Relaxed surfaces of RuReO4 (Pnc2)

Miller indices refer to the conventional cell with roughly a = 4.6 Å, b = 4.8 Å, c = 5.6 Å. A slab's termination, or an adsorbate's site, needn't be the most stable one. Unless it was free, the lattice is the bulk crystal's, which may come from another functional.

A (011) slab (48 O, 12 Re and 12 Ru atoms, net moment 2.8 μB), relaxed in r2SCAN with the first 24 atoms held:
72
Lattice="7.3468 0 0 0 9.3276 0 0 0 24.5783" pbc="T T F"
O 5.795 0.822 10.875
O 2.122 3.842 10.875
O 5.795 5.486 10.875
O 2.122 8.506 10.875
O 3.333 1.604 11.836
O 7.007 3.06 11.836
O 3.333 6.268 11.836
O 7.007 7.724 11.836
Re 1.495 2.332 11.885
Re 5.169 2.332 11.885
Re 1.495 6.996 11.885
Re 5.169 6.996 11.885
Ru 2.474 0 12.704
Ru 6.148 0 12.704
O 0.612 0.822 12.681
O 4.285 3.842 12.681
Ru 2.474 4.664 12.704
Ru 6.148 4.664 12.704
O 0.612 5.486 12.681
O 4.285 8.506 12.681
O 5.446 1.604 13.703
O 1.772 3.06 13.703
O 5.446 6.268 13.703
O 1.772 7.724 13.703
O 1.388 0.912 7.217
O 5.06 3.753 7.217
O 1.387 5.575 7.217
O 5.061 8.416 7.217
O 6.341 1.612 8.187
O 2.668 3.053 8.188
O 6.341 6.275 8.188
O 2.667 7.716 8.187
Re 0.877 2.24 8.344
Re 4.55 2.424 8.345
Re 0.877 6.904 8.345
Re 4.55 7.087 8.344
O 3.641 0.831 8.94
O 7.313 3.832 8.941
O 3.64 5.495 8.941
O 7.314 8.497 8.94
Ru 1.824 0.009 9.05
Ru 5.497 9.318 9.05
Ru 1.823 4.673 9.051
Ru 5.497 4.655 9.051
O 1.103 1.579 10.104
O 4.776 3.084 10.106
O 1.102 6.243 10.106
O 4.776 7.749 10.104
O 2.772 0.83 14.472
O 6.441 3.834 14.472
O 2.768 5.493 14.472
O 6.445 8.497 14.472
O 0.308 1.61 15.489
O 3.983 3.05 15.488
O 0.31 6.278 15.488
O 3.981 7.717 15.489
Re 2.14 2.318 15.559
Re 5.812 2.344 15.558
Re 2.139 6.984 15.558
Re 5.813 7.009 15.559
Ru 3.095 0.037 16.242
Ru 6.773 4.629 16.238
Ru 3.1 4.698 16.238
Ru 6.768 9.291 16.242
O 4.933 0.803 16.32
O 1.26 3.86 16.319
O 4.934 5.468 16.319
O 1.259 8.525 16.32
O 2.434 1.601 17.258
O 6.109 3.063 17.253
O 2.436 6.265 17.253
O 6.107 7.727 17.258

A (101) slab (48 O, 12 Re and 12 Ru atoms), relaxed in r2SCAN with the first 28 atoms held:
72
Lattice="4.7113 0 0 0 14.6329 0 0 0 25.0914" pbc="T T F"
O 1.217 0.947 10.645
O 1.217 8.264 10.645
O 3.533 2.426 10.853
O 3.533 9.743 10.853
Ru 2.356 4.062 11.141
Ru 2.356 11.379 11.141
O 1.177 5.646 11.384
O 1.177 12.962 11.384
O 3.494 0.019 11.767
O 3.494 7.335 11.767
Re 2.356 1.593 12.124
Re 2.356 8.909 12.124
O 1.139 3.119 12.441
O 1.139 10.435 12.441
O 3.534 4.598 12.65
O 3.534 11.915 12.65
Ru 0 6.234 12.937
Ru 0 13.551 12.937
O 1.179 0.501 13.181
O 1.179 7.818 13.181
O 3.573 2.19 13.563
O 3.573 9.507 13.563
Re 0 3.764 13.92
Re 0 11.081 13.92
O 1.217 5.291 14.238
O 1.217 12.607 14.238
O 3.533 6.77 14.447
O 3.533 14.086 14.447
O 2.551 5.332 6.934
O 2.551 12.649 6.934
Ru 2.206 7.237 7.713
Ru 2.206 14.553 7.713
O 1.118 1.352 7.774
O 1.118 8.668 7.774
O 3.557 3.097 8.179
O 3.557 10.413 8.179
Re 2.5 4.506 8.524
Re 2.5 11.822 8.523
O 1.093 6.045 8.831
O 1.093 13.361 8.831
O 3.614 0.262 8.967
O 3.614 7.578 8.967
Ru 0.032 1.904 9.277
Ru 0.032 9.221 9.277
O 1.217 3.514 9.515
O 1.217 10.831 9.515
O 3.56 5.167 9.946
O 3.56 12.484 9.946
Re 0.037 6.745 10.328
Re 0.037 14.061 10.328
Ru 2.362 1.089 14.733
Ru 2.362 8.405 14.733
O 1.18 2.642 14.947
O 1.18 9.958 14.947
O 3.516 4.389 15.335
O 3.516 11.706 15.335
Re 2.412 5.871 15.758
Re 2.412 13.188 15.758
O 1.145 0.092 16.092
O 1.145 7.408 16.091
O 3.332 1.825 16.413
O 3.332 9.141 16.413
Ru 0.139 3.236 16.495
Ru 0.139 10.552 16.495
O 1.373 4.695 16.744
O 1.373 12.011 16.744
O 3.519 6.557 17.113
O 3.519 13.874 17.113
Re 4.63 0.796 17.315
Re 4.63 8.112 17.315
O 0.327 0.943 18.942
O 0.327 8.26 18.942

A (102) slab (48 O, 12 Re and 12 Ru atoms), relaxed in r2SCAN with the first 24 atoms held:
72
Lattice="4.7113 0 0 0 10.8988 0 0 0 28.3089" pbc="T T F"
O 3.534 0.739 12.085
O 3.533 6.189 12.085
O 3.494 3.615 12.153
O 3.573 9.064 12.153
Ru 0 2.189 12.895
Ru 2.356 7.639 12.895
Re 2.356 4.983 13.009
Re 0 10.432 13.009
O 1.179 3.604 13.647
O 1.177 9.053 13.647
O 1.217 0.87 13.812
O 1.139 6.319 13.812
O 3.533 2.197 14.497
O 3.534 7.647 14.497
O 3.573 5.073 14.565
O 3.494 10.522 14.565
Ru 2.356 3.647 15.307
Ru 0 9.097 15.307
Re 2.356 0.991 15.421
Re 0 6.441 15.421
O 1.177 5.062 16.059
O 1.179 10.511 16.059
O 1.139 2.328 16.224
O 1.217 7.777 16.224
O 2.555 3.248 6.85
O 4.512 8.697 6.85
O 3.494 0.762 7.43
O 3.573 6.211 7.43
Ru 2.362 4.796 8.089
Ru 4.705 10.246 8.089
Re 2.446 2.021 8.181
Re 4.621 7.47 8.181
O 1.153 0.798 8.818
O 1.203 6.247 8.818
O 1.096 3.438 8.921
O 1.26 8.887 8.921
O 3.545 2.17 9.726
O 3.497 4.766 9.703
O 3.522 7.619 9.726
O 3.57 10.216 9.703
Ru 2.344 0.731 10.499
Ru 0.012 6.18 10.499
Re 0.022 3.55 10.573
Re 2.334 8.999 10.573
O 1.161 2.148 11.228
O 1.194 7.597 11.228
O 1.231 4.856 11.389
O 1.125 10.306 11.389
O 3.492 3.658 16.935
O 3.575 9.107 16.935
O 3.585 1.096 16.978
O 3.482 6.546 16.978
Ru 4.674 5.113 17.695
Ru 2.393 10.562 17.695
Re 0.005 2.452 17.857
Re 2.351 7.901 17.857
O 1.276 1.116 18.449
O 1.08 6.565 18.449
O 1.183 3.821 18.602
O 1.172 9.27 18.602
O 3.47 5.141 19.274
O 3.597 10.591 19.274
O 3.503 2.644 19.461
O 3.563 8.094 19.461
Ru 0.097 1.066 20.003
Ru 2.258 6.516 20.003
Re 2.284 3.885 20.245
Re 0.072 9.335 20.245
O 1.233 2.548 20.826
O 1.123 7.998 20.826
O 2.585 4.948 21.606
O 4.482 10.397 21.606

A (010) slab (48 O, 12 Re and 12 Ru atoms), relaxed in r2SCAN:
72
Lattice="5.6373 0 0 0 9.3276 0 0 0 28.7322" pbc="T T F"
O 3.418 1.571 7.283
O 1.989 3.816 7.321
O 3.418 6.234 7.283
O 1.989 8.479 7.321
Re 2.344 2.47 8.466
Ru 3.438 4.662 8.524
Re 2.344 7.133 8.466
Ru 3.438 9.326 8.524
O 1.972 0.834 9.518
O 1.972 5.498 9.518
O 4.88 0.827 9.612
O 0.758 3.056 9.59
O 4.88 5.491 9.612
O 0.758 7.72 9.59
O 3.589 3.072 9.767
O 3.589 7.736 9.767
Ru 0.677 4.662 10.818
Ru 0.677 9.326 10.818
Re 5.072 2.306 10.855
Re 5.072 6.97 10.855
O 0.822 1.598 12.038
O 3.628 1.583 11.972
O 2.075 3.839 11.996
O 4.902 3.829 12.02
O 3.628 6.247 11.972
O 0.822 6.261 12.038
O 2.075 8.503 11.996
O 4.902 8.493 12.02
Re 2.241 2.33 13.188
Ru 3.514 4.65 13.191
Re 2.241 6.994 13.188
Ru 3.514 9.314 13.191
O 0.804 3.048 14.321
O 0.804 7.712 14.321
O 2.07 0.809 14.359
O 4.888 0.809 14.373
O 3.623 3.048 14.411
O 2.07 5.473 14.359
O 4.888 5.473 14.373
O 3.623 7.712 14.411
Re 5.059 2.33 15.544
Ru 0.696 4.65 15.541
Re 5.059 6.994 15.544
Ru 0.696 9.314 15.541
O 3.64 1.598 16.694
O 2.084 3.829 16.712
O 4.894 3.839 16.737
O 3.64 6.261 16.694
O 2.084 8.493 16.712
O 4.894 8.503 16.737
O 0.809 1.583 16.76
O 0.809 6.247 16.76
Re 2.253 2.306 17.877
Ru 3.495 4.662 17.914
Re 2.253 6.97 17.877
Ru 3.495 9.326 17.914
O 0.771 3.072 18.965
O 0.771 7.736 18.965
O 2.061 0.827 19.121
O 3.577 3.056 19.143
O 2.061 5.491 19.121
O 3.577 7.72 19.143
O 4.79 0.834 19.214
O 4.79 5.498 19.214
Ru 0.619 4.662 20.208
Ru 0.619 9.326 20.208
Re 5.163 2.47 20.267
Re 5.163 7.133 20.267
O 0.599 1.571 21.449
O 4.808 3.816 21.411
O 0.599 6.234 21.449
O 4.808 8.479 21.411
